Computed properties of Nb3VCo2Si4 (C2)

This crystal was built from Nb2CoSi2 (Immm; itself a constructed crystal) by replacing 25% of the Nb by Ta in an ordered pattern, then replacing Ta by V.

We optimised the atoms and lattice with plane-wave r2SCAN, keeping the symmetry. For comparison we relaxed it with the hybrid HSE06, PBEsol and the machine-learned potential PET-OMat-S.

Computing times, on virtual CPUs of a shared AMD EPYC server
Method | k-points | One run
r2SCAN | 7×7×5 | 1.7 min on 1 CPU
PBEsol | 7×7×5 | 78 s on 1 CPU
r2SCAN (second run) | 7×7×5 | 76 s on 1 CPU
HSE06 | 7×7×5 | 5 min on 6 CPUs
PET-OMat-S | n/a | under 1 s on 1 CPU
One run is the wall time to compute the 10-atom cell from scratch, at fixed geometry with those k-points, plus any analysis of its bands, orbitals and charges, which differs between methods.

The properties listed below are for a state with no moment on Co. HSE06 tends to make a metal's bands too wide and its moments too large, so a GGA is often nearer to measurement. The density of states is a broadened average over interpolated bands, and can be 20% or more from the value at the Fermi level itself.

Monoclinic, C2 (No. 5), with a = 6.140 Å, b = 7.659 Å, c = 6.134 Å, β = 108.8°
Si 4c (0.367, 0.496, 0.127), 4c (0.130, 0.505, 0.362)
Co 4c (0.250, 0.499, 0.747)
V 2a (0, 0.698, 0)
Nb 2b (0, 0.204, 1/2), 2a (0, 0.298, 0), 2b (0, 0.800, 1/2)

Property | r2SCAN | HSE06 | PBEsol | PET-OMat-S
Formation energy (eV/atom) | −0.617 | −0.583 | −0.696 | −0.638
Volume per atom (Å³) | 13.65 | 13.47 | 13.51 | 13.92
Bulk modulus (GPa) | 218 | n/a | 218 | n/a
Density of states at E_F (states/eV per atom) | 0.64 | 0.44 | 0.68 | n/a
Shear modulus (GPa) | 133 | n/a | 130 | n/a
Debye temperature from elasticity (K) | 610 | n/a | 603 | n/a
Highest phonon at Γ (cm⁻¹) | n/a | n/a | 506 | 487

It has no band gap in r2SCAN, and the states at the Fermi level are mainly Co d and Nb d. It has none in HSE06 either.

At 0 K, PBEsol finds no imaginary vibration at the zone centre, though PET-OMat-S finds it unstable, with imaginary vibration at the zone centre (down to 29i cm⁻¹).